Relaxed structures: amorphous SiO2/HfO2 with an oxide layer of 75% W and 25% Cs

Each slab has the added oxide between SiO2 below and HfO2 above. Learned potentials melted, quenched and relaxed it. DFT then relaxed only its middle, for up to 12 steps.

A slab (Cs2Hf24O115Si24W6), relaxed in r2SCAN:
171
Lattice="10.5 0 0 0 10.5 0 0 0 31" pbc="T T F"
O 3.78 10.468 5.323
O 1.109 0.936 5.402
O 9.047 0.356 5.613
O 6.567 9.819 5.582
O 8.426 7.992 5.74
Si 2.573 0.771 6.083
Si 8.095 9.594 6.114
Si 10.237 1.318 6.237
O 10.096 2.97 6.247
O 6.473 6.124 6.239
Si 5.128 10.182 6.247
O 3.135 2.263 6.421
O 8.878 5.301 6.486
Si 7.968 6.648 6.596
O 5.051 3.951 6.766
O 5.435 1.147 6.929
O 4.681 8.892 7.132
Si 4.541 2.48 7.217
Si 9.962 4.317 7.209
Si 5.628 5.337 7.39
O 0.673 5.413 7.489
O 2.347 10.496 7.518
O 8.275 9.634 7.727
O 10.433 0.871 7.792
O 2.32 7.533 7.907
O 4.578 6.407 7.997
Si 3.906 7.888 8.146
O 7.896 7.128 8.165
Si 0.96 6.769 8.383
O 10.276 7.886 8.37
Si 1.273 0.52 8.623
O 6.603 4.826 8.588
O 9.624 3.639 8.656
Si 8.754 8.41 8.679
O 4.354 2.448 8.824
O 1.871 1.856 9.384
O 4.293 8.46 9.591
O 1.02 9.927 9.771
Si 3.176 2.669 9.886
O 1.3 6.317 9.941
O 2.862 4.254 10.086
Si 9.074 3.582 10.166
Si 6.641 5.105 10.179
O 8.231 8.753 10.178
O 6.192 6.619 10.419
O 8.027 2.349 10.466
O 8.207 4.899 10.591
Si 4.935 7.569 10.768
Si 2.433 5.617 10.883
O 5.623 4.195 11.05
O 10.349 3.356 11.13
O 3.911 2.134 11.237
O 3.713 6.601 11.239
Si 1.176 9.908 11.424
Si 7.382 9.099 11.521
O 5.8 8.661 11.656
O 7.439 0.18 11.798
O 0.339 0.767 11.851
Si 7.678 1.755 11.943
O 0.134 8.691 11.908
Si 4.945 3.101 12.039
O 2.582 9.715 12.039
Si 0.033 2.254 12.324
O 1.906 5.186 12.353
O 6.272 2.306 12.611
O 8.136 8.421 12.796
O 8.957 2.132 12.923
Si 9.711 8.259 13.11
O 1.287 2.792 13.199
O 3.963 3.721 13.18
Si 2.352 4.035 13.424
O 9.874 6.671 13.508
Cs 4.221 9.296 14.148
O 7.449 5.071 14.283
O 10.038 9.106 14.512
W 9.027 5.571 14.746
O 2.184 4.493 14.948
O 9.987 4.141 15.135
O 1.744 7.608 15.363
O 3.828 1.63 15.552
Cs 6.922 2.113 15.638
W 0.756 8.873 15.913
O 1.903 10.199 16.204
O 0.982 2.051 16.347
O 8.975 6.472 16.276
O 4.703 5.633 16.479
Hf 1.156 4.122 16.578
W 2.679 1.571 16.84
O 5.618 9.901 17.011
O 6.819 7.419 17.448
O 6.994 4.467 17.525
O 1.305 5.868 17.502
O 0.007 8.35 17.463
O 2.778 3.249 17.622
O 9.063 0.772 17.831
W 5.73 5.786 17.811
O 9.865 4.28 17.926
Hf 10.073 6.383 18.142
O 3.365 0.624 18.251
W 6.08 8.88 18.301
O 4.785 7.482 18.746
Hf 8.261 3.879 19.051
O 4.973 4.949 19.188
O 7.465 9.642 19.191
O 8.214 5.946 19.317
O 7.32 2.097 19.351
W 8.783 0.753 19.523
O 5.081 9.582 19.917
O 9.774 2.315 20.026
O 4.905 2.437 19.988
O 0.002 6.34 20.104
O 9.922 9.934 20.087
Hf 3.744 0.788 20.217
O 2.957 6.041 20.37
O 2.328 2.184 20.501
Hf 3.657 4.039 20.506
O 2.424 9.727 20.488
Hf 3.621 7.949 20.557
O 7.611 4.15 21.046
Hf 8.609 6.182 21.278
O 7.571 0.673 21.372
Hf 6.367 2.51 21.409
O 7.495 7.799 21.389
Hf 0.676 2.684 21.562
Hf 1.276 6.029 21.633
Hf 0.722 9.382 21.584
Hf 6.453 9.457 21.611
O 2.09 4.196 21.822
O 2.106 7.829 21.923
O 4.959 0.735 21.982
O 4.917 4.009 21.993
O 10.098 4.506 22
O 4.876 8.043 22.012
O 0.164 0.795 22.111
O 10.074 7.67 22.083
O 0.929 2.537 23.679
O 6.182 2.538 23.685
O 0.932 6.033 23.677
O 6.181 6.039 23.686
O 0.931 9.535 23.679
O 6.184 9.534 23.684
O 3.656 2.54 23.881
O 8.902 2.538 23.873
O 3.655 6.041 23.88
O 8.904 6.041 23.872
O 3.654 9.542 23.881
O 8.906 9.538 23.873
Hf 4.77 0.79 24.172
Hf 10.019 0.79 24.161
Hf 4.77 4.292 24.17
Hf 10.019 4.289 24.159
Hf 4.768 7.792 24.172
Hf 10.02 7.789 24.16
Hf 2.183 2.539 25.265
Hf 7.436 2.537 25.267
Hf 2.182 6.037 25.266
Hf 7.437 6.039 25.267
Hf 2.181 9.538 25.267
Hf 7.438 9.536 25.267
O 0.89 0.789 25.634
O 6.144 0.788 25.642
O 0.889 4.29 25.634
O 6.143 4.292 25.642
O 0.889 7.789 25.634
O 6.142 7.794 25.641
O 3.33 0.79 25.696
O 8.585 0.788 25.689
O 3.331 4.29 25.693
O 8.583 4.289 25.686
O 3.328 7.79 25.695
O 8.585 7.787 25.69

A slab (Cs2Hf24O115Si24W6), relaxed in r2SCAN:
171
Lattice="10.5 0 0 0 10.5 0 0 0 31" pbc="T T F"
O 0.8 4.905 5.431
O 2.121 7.28 5.415
O 3.674 9.359 5.72
O 4.831 1.484 5.824
O 0.813 2.128 5.776
O 10.127 7.461 5.786
O 3.021 3.514 5.891
Si 0.868 6.426 5.998
O 6.137 9.443 6.055
Si 1.425 3.586 6.179
O 0.05 10.174 6.189
Si 4.831 10.38 6.298
Si 3.241 7.932 6.386
Si 4.372 2.923 6.58
O 5.405 4.219 6.564
O 4.287 6.705 6.571
Si 9.913 8.779 6.739
O 6.742 6.724 6.807
Si 0.687 0.964 6.926
O 8.355 8.876 6.969
Si 6.857 8.357 7.051
Si 5.452 5.758 7.178
O 1.055 6.288 7.617
O 2.126 0.716 7.668
O 1.073 3.748 7.754
O 2.691 8.242 7.904
O 4.603 10.493 7.891
O 10.264 1.556 8.15
O 4.023 2.496 8.123
O 0.096 8.623 8.201
Si 3.498 0.993 8.521
Si 1.317 7.613 8.507
O 6.269 8.581 8.537
O 5.309 5.519 8.784
Si 0.381 2.865 8.909
O 9.738 3.667 9.801
O 3.246 0.607 10.043
O 1.552 2.649 10.041
O 1.59 7.277 10.061
Si 6.383 8.901 10.12
Si 5.015 5.019 10.24
O 7.367 10.175 10.288
O 4.443 3.528 10.537
O 3.973 6.114 10.809
O 4.96 9.292 10.787
O 6.482 4.993 10.881
O 8.633 1.772 10.995
O 7.012 7.666 10.996
Si 2.425 6.402 11.142
Si 9.332 3.167 11.319
O 1.657 5.005 11.319
Si 3.964 10.447 11.34
Si 8.148 0.359 11.515
Si 1.631 3.394 11.499
O 4.771 1.222 11.981
Si 4.449 2.799 12.004
O 9.423 9.979 11.967
O 0.201 3.063 12.205
O 8.326 3.977 12.296
O 2.877 2.955 12.446
Si 6.822 4.562 12.389
O 2.931 9.849 12.406
O 2.524 7.215 12.538
Si 7.359 7.406 12.569
O 7.201 0.539 12.833
O 5.614 3.566 12.878
O 8.963 7.581 12.872
O 6.898 5.972 13.18
Si 9.614 9.04 13.276
O 6.55 8.533 13.408
O 0.678 8.992 13.584
W 2.484 8.52 13.843
Si 7.084 9.942 14.014
O 4.195 8.892 14.476
O 8.612 9.589 14.465
O 0.076 0.897 14.982
O 2.08 7.297 15.079
O 6.127 10.394 15.233
Cs 10.332 3.897 15.617
O 2.432 9.875 15.646
O 3.95 1.553 15.743
W 4.304 10.347 15.867
O 7.089 3.935 16.006
O 0.152 8.826 16.222
W 0.425 0.157 16.502
O 3.124 4.338 16.794
Cs 7.397 7.783 16.951
O 1.528 1.614 17.105
Hf 1.833 7.995 17.088
O 3.763 7.497 17.201
O 9.378 0.331 17.424
Hf 3.204 2.6 17.634
O 4.652 10.187 17.583
W 6.78 3.73 17.688
O 5.308 2.651 17.876
O 5.717 5.307 18.001
O 8.13 2.532 18.107
Hf 3.8 5.735 18.054
O 1.448 6.344 18.117
O 1.549 9.7 18.144
O 8.283 5.237 18.231
Hf 8.781 0.945 19.286
O 2.814 3.941 19.348
O 3.268 1.386 19.421
O 0.142 1.705 19.546
O 6.24 8.785 19.671
O 6.78 0.958 19.821
O 10.215 4.241 19.76
Hf 4.936 0.1 19.881
O 7.051 3.97 19.898
Hf 1.538 0.166 19.977
W 8.565 5.214 20.015
Hf 1.361 5.591 20.024
O 3.32 6.39 19.963
O 3.299 9.353 20.031
O 10.037 9.774 19.955
O 9.891 6.663 20.102
O 7.482 6.619 20.675
O 8.639 1.849 21.229
Hf 3.305 2.928 21.161
O 4.861 1.551 21.328
Hf 6.612 2.604 21.311
Hf 10.452 2.803 21.27
Hf 3.265 7.875 21.325
W 6.55 8.109 21.308
Hf 10.228 8.321 21.282
O 1.415 7.026 21.447
O 1.664 1.675 21.511
O 4.993 3.992 21.742
O 1.551 4.256 21.694
O 8.667 4.395 21.748
O 5.153 7.031 21.712
O 8.282 8.966 21.744
O 1.422 9.478 21.723
O 5.22 9.541 21.761
O 3.251 3.028 23.384
O 6.748 3.03 23.386
O 10.25 3.025 23.388
O 3.25 8.276 23.4
O 6.749 8.278 23.401
O 10.249 8.274 23.399
O 3.251 0.302 23.588
O 6.753 0.303 23.59
O 10.251 0.297 23.593
O 3.25 5.554 23.585
O 6.755 5.554 23.59
O 10.252 5.552 23.586
Hf 1.501 4.44 23.87
Hf 5.001 4.442 23.87
Hf 8.503 4.44 23.874
Hf 1.502 9.688 23.884
Hf 5.001 9.69 23.884
Hf 8.5 9.688 23.886
Hf 3.252 1.779 24.97
Hf 6.752 1.778 24.971
Hf 10.252 1.774 24.972
Hf 3.251 7.021 24.98
Hf 6.753 7.023 24.981
Hf 10.253 7.02 24.98
O 1.504 3.069 25.341
O 4.998 3.07 25.341
O 8.497 3.067 25.343
O 1.502 0.63 25.402
O 5.002 0.631 25.401
O 8.502 0.629 25.406
O 1.501 5.874 25.401
O 5.001 5.875 25.4
O 8.507 5.874 25.404
O 1.501 8.316 25.356
O 5 8.316 25.356
O 8.497 8.314 25.357

A slab (Cs2Hf24O115Si24W6), relaxed in r2SCAN:
171
Lattice="10.5 0 0 0 10.5 0 0 0 31" pbc="T T F"
O 8.537 1.519 5.39
O 7.627 9.33 5.426
O 7.318 6.586 5.492
O 9.685 7.836 5.622
O 0.241 3.421 5.733
O 8.149 4.062 5.665
O 1.026 5.926 5.896
Si 9.214 2.897 6.049
O 5.529 4.662 6.037
Si 7.677 0.293 6.121
Si 8.112 7.9 6.056
Si 7.079 5.138 6.226
O 2.837 4.144 6.284
Si 1.261 4.443 6.534
Si 0.442 7.311 6.475
O 6.146 0.677 6.554
O 1.574 8.473 6.741
Si 4.309 4.074 6.963
O 4.557 2.524 7.275
O 8.451 0.153 7.538
O 9.367 2.627 7.647
O 7.882 7.853 7.677
O 7.405 5.312 7.818
Si 5.653 1.527 7.873
O 10.353 6.924 7.926
O 3.285 7.091 8.038
Si 2.449 8.462 8.124
O 0.984 4.418 8.154
Si 8.473 1.536 8.407
O 4.376 4.827 8.397
O 7.002 2.208 8.477
O 3.362 9.729 8.472
Si 7.291 6.694 8.666
O 5.745 7.101 8.815
Si 4.351 6.326 8.973
O 5.146 0.788 9.175
O 1.398 8.564 9.323
Si 0.095 7.652 9.447
Si 0.672 3.78 9.606
O 8.922 0.986 9.82
Si 4.202 10.184 9.825
O 9.415 8.701 9.895
O 0.755 2.206 10.03
O 9.704 4.281 10.177
O 7.727 6.324 10.166
O 3.781 6.611 10.444
O 1.793 4.478 10.552
O 5.285 9.177 10.612
O 0.497 6.72 10.711
Si 9.125 10.112 10.656
O 3.172 0.258 10.893
O 7.734 9.976 11.46
O 10.351 0.103 11.59
Si 0.381 1.655 11.555
Si 1.307 5.602 11.603
Si 7.044 6.092 11.644
Si 9.445 4.215 11.796
Si 6.428 9.105 11.789
O 5.505 5.585 11.963
Si 4.063 6.404 12.014
O 9.669 2.635 12.172
O 8.01 4.893 12.228
O 7 7.621 12.184
Si 3.174 1.01 12.378
O 1.677 1.686 12.491
O 2.612 5.874 12.528
O 0.12 5.038 12.562
O 4.371 1.945 12.668
O 4.227 7.719 12.924
O 5.785 9.724 13.152
O 3.14 10.163 13.396
Si 4.34 9.152 13.65
Cs 6.746 2.237 13.898
O 4.452 8.877 15.267
O 9.094 3.275 16.583
O 6.51 10.427 16.561
O 1.672 3.331 16.662
O 7.367 6.751 16.788
O 3.342 6.708 16.853
W 5.082 9.509 16.893
O 3.914 0.109 17.502
O 6.831 3.586 17.915
Cs 0.227 10.021 17.922
O 3.918 3.481 18.051
W 8.816 3.542 18.231
O 5.373 8.119 18.152
W 1.955 3.51 18.314
W 3.72 6.774 18.505
W 7.054 6.822 18.456
O 0.1 3.991 18.671
O 5.388 5.75 18.704
O 2.047 1.857 18.985
O 8.646 1.915 18.968
O 8.219 5.375 18.993
O 2.813 8.239 19.045
O 7.973 8.282 18.979
W 5.435 3.269 19.056
O 2.562 5.338 19.055
O 5.54 1.578 19.2
O 6.658 3.63 20.588
O 4.163 3.502 20.688
O 6.756 6.884 20.739
O 4.052 6.853 20.814
O 1.515 10.35 20.806
O 9.317 10.369 20.843
O 1.618 3.478 20.904
O 6.845 10.38 20.861
O 9.177 3.472 20.994
O 1.547 6.919 21
O 9.258 6.915 21.026
O 3.993 10.401 20.98
Hf 2.647 1.55 21.093
Hf 8.089 1.542 21.062
Hf 7.988 8.664 21.143
Hf 2.708 8.673 21.192
Hf 2.641 5.223 21.282
Hf 8.046 5.231 21.254
O 6.544 1.766 22.444
Hf 0.142 3.421 22.414
Hf 5.38 3.436 22.391
Hf 5.386 6.915 22.363
Hf 0.134 10.384 22.4
Hf 5.427 10.438 22.351
Hf 0.141 6.946 22.466
O 1.264 1.64 22.571
O 6.537 5.166 22.639
O 6.514 8.625 22.584
O 1.24 5.151 22.747
O 1.281 8.7 22.701
O 9.238 1.614 22.797
O 3.989 1.773 22.765
O 3.989 5.142 22.829
O 4 8.588 22.823
O 9.254 5.166 22.904
O 9.232 8.708 22.854
O 5.137 3.415 24.508
O 10.39 3.41 24.528
O 5.135 6.919 24.51
O 10.388 6.914 24.531
O 5.135 10.425 24.506
O 10.389 10.417 24.53
O 2.608 3.417 24.712
O 7.862 3.412 24.716
O 2.606 6.918 24.708
O 7.863 6.915 24.718
O 2.606 10.418 24.71
O 7.862 10.414 24.714
Hf 3.725 1.668 24.99
Hf 8.98 1.663 25.011
Hf 3.724 5.168 24.991
Hf 8.977 5.163 25.013
Hf 3.723 8.669 24.989
Hf 8.978 8.666 25.013
Hf 1.144 3.414 26.11
Hf 6.385 3.413 26.097
Hf 1.145 6.916 26.111
Hf 6.385 6.916 26.097
Hf 1.144 10.416 26.111
Hf 6.386 10.417 26.095
O 2.293 1.665 26.528
O 5.093 1.672 26.467
O 7.535 1.662 26.529
O 10.349 1.667 26.488
O 2.292 5.167 26.526
O 5.092 5.17 26.464
O 7.532 5.163 26.528
O 10.348 5.165 26.487
O 2.293 8.666 26.527
O 5.093 8.675 26.46
O 7.533 8.666 26.53
O 10.349 8.667 26.488

A slab (Cs2Hf24O115Si24W6), relaxed in r2SCAN:
171
Lattice="10.5 0 0 0 10.5 0 0 0 31" pbc="T T F"
O 0.289 7.352 5.467
O 8.168 8.371 5.465
O 7.539 0.433 5.625
O 5.524 9.154 5.597
O 8.546 5.795 5.675
O 2.95 8.216 5.672
O 7.878 3.098 6.001
Si 9.219 7.242 6
Si 7.068 9.426 6.067
O 3.415 0.221 6.327
Si 4.06 9.236 6.326
O 9.895 1.526 6.394
O 10.325 4.081 6.372
Si 1.636 7.568 6.393
Si 8.265 1.59 6.502
O 1.94 2.366 6.52
Si 8.732 4.411 6.493
Si 0.412 2.685 6.937
O 2.099 6.208 7.166
Si 2.875 1.327 7.371
O 9.375 7.399 7.617
O 1.203 8.597 7.583
O 7.112 9.356 7.699
O 4.313 8.902 7.877
O 4.19 2.051 8.017
O 8.316 4.594 8.037
O 7.849 1.303 8.081
O 9.588 9.929 8.331
O 6.334 6.709 8.354
Si 10.303 8.498 8.38
O 1.874 0.763 8.561
O 0.317 2.795 8.566
O 5.764 4.244 8.566
O 3.12 4.274 8.591
Si 2.657 5.803 8.641
Si 8.041 10.284 8.666
Si 5.139 7.715 8.77
Si 4.426 3.384 8.919
Si 7.106 5.103 9.03
O 3.954 6.67 9.096
Si 0.935 1.687 9.525
O 1.55 5.962 9.796
O 0.008 8.111 9.937
O 7.827 6.173 10.12
O 7.369 3.769 10.244
O 5.382 8.541 10.199
O 7.818 9.915 10.229
O 10.247 1.041 10.444
O 4.469 3.066 10.507
O 1.906 2.328 10.667
Si 0.763 6.949 10.772
O 5.056 0.579 11.15
O 10.178 6.023 11.531
Si 8.561 6.215 11.525
Si 5.243 9.496 11.479
O 2.146 10.396 11.646
Si 4.861 2.09 11.704
Si 8.04 9.324 11.744
Si 7.551 3.499 11.778
O 1.794 7.711 11.786
Si 9.787 1.244 11.993
Si 2.083 1.481 12.021
O 8.414 7.774 12.045
O 8.734 2.445 12.181
O 6.15 2.802 12.429
O 7.913 4.989 12.449
O 4.056 8.894 12.445
O 6.567 9.445 12.423
Si 2.434 9.031 12.457
O 9.132 10.316 12.464
O 3.504 1.971 12.696
O 0.67 1.593 12.867
Cs 4.771 5.842 12.855
O 1.894 9.202 13.988
O 0.664 6.621 14.203
O 2.207 4.172 14.45
O 7.256 6.227 14.796
O 9.803 4.63 15.126
W 1.172 5.233 15.319
Hf 0.847 8.304 15.385
O 7.043 3.123 15.725
W 8.586 5.854 15.8
O 5.282 8.058 15.783
Cs 2.461 1.503 15.858
O 2.298 6.759 15.919
O 10.147 10.073 16.023
O 6.024 0.543 16.109
O 9.553 7.346 16.1
W 5.817 9.256 16.908
W 6.582 2.093 16.992
O 1.153 4.681 17.063
O 1.705 8.897 17.103
O 7.718 9.302 17.152
O 8.286 1.333 17.317
O 4.832 2.958 17.319
O 4.15 9.858 17.345
O 7.959 5.293 17.352
Hf 3.24 7.611 17.477
W 9.277 10.254 17.54
O 4.407 5.672 17.629
O 5.614 8.253 18.501
O 6.824 3.186 18.622
W 4.886 4.295 18.65
O 10.366 0.881 18.653
O 9.91 8.957 18.7
O 6.102 0.699 18.834
O 2.285 6.485 18.784
O 9.882 3.534 19.001
O 3.07 3.948 19.096
Hf 1.052 4.797 19.221
O 9.872 6.095 19.174
O 2.876 0.857 19.255
O 2.967 8.779 19.264
Hf 8.266 4.74 19.378
O 6.255 5.468 19.356
Hf 1.245 9.933 19.421
Hf 4.56 10.064 19.544
O 4.936 3.266 20.369
O 7.851 8.401 20.354
Hf 6.61 1.916 20.517
Hf 9.907 2.078 20.509
Hf 9.599 7.533 20.546
Hf 3.043 2.346 20.585
O 1.211 3.189 20.624
Hf 6.235 7.245 20.553
Hf 2.803 7.242 20.659
O 0.955 8.463 20.739
O 8.14 3.269 20.801
O 8.238 0.771 20.942
O 4.775 8.608 20.929
O 0.96 0.641 21.018
O 1.275 5.856 21.034
O 4.429 6.043 20.992
O 8.122 5.991 21.041
O 4.696 0.871 21.083
O 2.871 1.897 22.677
O 6.368 1.894 22.675
O 9.871 1.892 22.675
O 2.864 7.145 22.671
O 6.37 7.142 22.673
O 9.873 7.142 22.673
O 2.869 4.619 22.866
O 6.371 4.617 22.867
O 9.87 4.614 22.862
O 2.871 9.871 22.867
O 6.37 9.867 22.865
O 9.87 9.866 22.864
Hf 1.121 0.487 23.158
Hf 4.621 0.487 23.159
Hf 8.121 0.484 23.157
Hf 1.119 5.736 23.155
Hf 4.62 5.734 23.154
Hf 8.122 5.734 23.155
Hf 6.37 3.149 24.258
Hf 9.87 3.15 24.257
Hf 2.87 3.151 24.259
Hf 2.869 8.399 24.255
Hf 6.37 8.399 24.255
Hf 9.87 8.399 24.256
O 1.12 1.859 24.63
O 4.621 1.86 24.632
O 8.12 1.858 24.627
O 1.12 7.108 24.629
O 4.616 7.109 24.622
O 8.122 7.108 24.625
O 1.118 4.301 24.684
O 4.619 4.301 24.684
O 8.122 4.3 24.685
O 4.62 9.549 24.684
O 8.119 9.549 24.684
O 1.119 9.55 24.685

A slab (Cs2Hf24O115Si24W6), relaxed in r2SCAN:
171
Lattice="10.5 0 0 0 10.5 0 0 0 31" pbc="T T F"
O 8.62 4.161 5.351
O 5.714 4.137 5.543
O 0.747 5.16 5.509
O 2.702 7.331 5.636
O 5.277 7.773 5.822
O 3.892 2.138 5.971
Si 7.195 4.681 6.021
O 7.341 6.293 5.96
O 3.81 9.864 6.148
Si 10.064 4.243 6.17
Si 2.022 5.938 6.225
O 3.202 4.806 6.259
Si 4.367 3.67 6.393
Si 3.845 8.242 6.39
O 0.061 2.708 6.519
O 7.486 8.92 6.608
Si 6.628 7.547 6.676
O 9.301 0.423 6.789
Si 3.911 0.792 6.929
Si 8.727 9.537 7.44
O 9.757 8.275 7.522
Si 9.943 1.676 7.644
O 7.202 4.192 7.559
O 9.688 4.899 7.622
O 1.394 6.51 7.608
O 2.667 0.768 7.939
O 5.21 1.019 7.924
O 4.679 3.568 7.983
O 3.847 7.892 7.994
O 6.277 7.185 8.243
Si 0.535 7.675 8.328
Si 8.517 4.153 8.479
O 8.979 2.593 8.595
O 1.433 8.998 8.572
O 0.371 0.977 8.775
Si 5.148 2.332 8.911
O 8.257 10.079 8.89
Si 1.675 0.043 8.976
Si 4.896 7.31 9.101
O 6.513 2.692 9.708
O 8.306 5.049 9.749
O 0 7.094 9.738
O 4.131 6.064 9.875
O 4.03 2.187 10.069
O 5.359 8.22 10.346
O 2.272 0.014 10.483
Si 8.402 10.172 10.501
O 9.94 10.029 10.965
O 7.748 8.834 11.123
O 7.776 1.016 11.181
O 1.759 5.808 11.195
Si 0.365 6.636 11.24
Si 6.984 2.427 11.255
Si 8.181 5.226 11.328
Si 3.381 5.724 11.303
O 7 6.333 11.544
Si 6.511 7.89 11.454
Si 4.099 2.617 11.628
O 7.81 3.716 11.843
O 3.743 4.201 11.782
O 9.639 5.729 11.847
Si 2.533 0.122 12.088
O 5.626 2.353 12.147
O 0.533 7.935 12.193
O 3.112 1.613 12.415
Si 10.446 9.448 12.403
O 3.826 6.771 12.461
O 3.503 9.439 12.613
O 5.851 8.381 12.839
O 1.135 10.427 12.868
Si 4.276 8.156 13.225
O 9.246 9.442 13.456
O 7.777 7.268 14.258
W 7.919 8.927 14.717
O 4.166 7.904 14.81
O 7.887 0.614 14.909
O 6.237 9.369 15.391
Cs 4.985 4.384 15.545
O 5.205 1.424 15.716
Cs 0.292 6.106 15.67
O 8.798 8.718 16.21
W 6.782 1.008 16.274
O 1.455 8.949 16.302
W 4.859 8.29 16.615
O 7.327 2.648 16.863
O 1.171 3.47 16.852
O 4.196 9.707 17.264
O 3.874 6.962 17.389
O 9.284 4.432 17.488
O 6.42 7.948 17.462
O 6.965 0.062 17.846
W 0.775 9.221 17.877
O 10.041 10.472 17.875
O 3.554 4.268 18.045
O 6.582 4.984 18.193
O 10.169 7.842 18.232
W 7.926 3.825 18.349
Hf 8.21 8.727 18.304
W 1.968 3.467 18.373
O 2.503 1.733 18.576
O 1.622 5.417 19.068
O 2.039 9.25 19.237
Hf 3.591 6.077 19.267
O 7.923 2.252 19.47
O 7.981 7.306 19.669
O 4.993 1.897 19.806
O 5.109 7.252 19.897
O 0.946 3.341 20.029
O 8.329 4.635 20.032
O 8.244 9.786 19.985
O 5.002 9.895 20.014
Hf 3.309 0.568 20.081
Hf 6.645 0.657 20.217
O 4.81 4.784 20.256
Hf 6.619 5.876 20.404
O 1.383 0.441 20.879
O 2.534 7.067 20.851
Hf 1.095 5.503 21.068
O 10.399 7.254 21.22
Hf 4.87 3.145 21.449
Hf 1.311 8.853 21.392
Hf 8.392 3.148 21.534
Hf 8.505 8.353 21.49
Hf 5.042 8.504 21.496
O 3.254 1.897 21.634
O 6.638 1.974 21.738
Hf 1.133 2.266 21.732
O 9.747 1.804 21.819
O 2.684 4.509 21.924
O 6.715 7.21 21.893
O 3.229 9.532 21.913
O 6.627 9.759 21.937
O 6.623 4.485 21.973
O 10.098 4.472 22.023
O 10.025 9.579 22.06
O 1.309 3.265 23.62
O 4.807 3.27 23.618
O 8.316 3.264 23.62
O 1.312 8.514 23.628
O 4.811 8.518 23.626
O 8.32 8.513 23.629
O 1.308 0.542 23.823
O 4.809 0.544 23.818
O 8.312 0.54 23.822
O 1.31 5.792 23.821
O 4.812 5.796 23.813
O 8.312 5.793 23.818
Hf 3.061 4.682 24.102
Hf 6.561 4.683 24.101
Hf 10.061 4.679 24.106
Hf 3.058 9.93 24.111
Hf 6.559 9.931 24.11
Hf 10.061 9.928 24.114
Hf 1.308 2.019 25.208
Hf 4.808 2.02 25.202
Hf 8.31 2.017 25.206
Hf 1.312 7.265 25.213
Hf 4.813 7.266 25.208
Hf 8.314 7.264 25.212
O 3.059 0.874 25.633
O 6.557 0.873 25.631
O 10.058 0.871 25.636
O 3.058 3.314 25.577
O 6.557 3.313 25.572
O 10.059 3.313 25.582
O 3.065 6.119 25.63
O 6.561 6.12 25.629
O 10.06 6.118 25.634
O 3.06 8.562 25.584
O 6.563 8.562 25.582
O 10.064 8.56 25.591
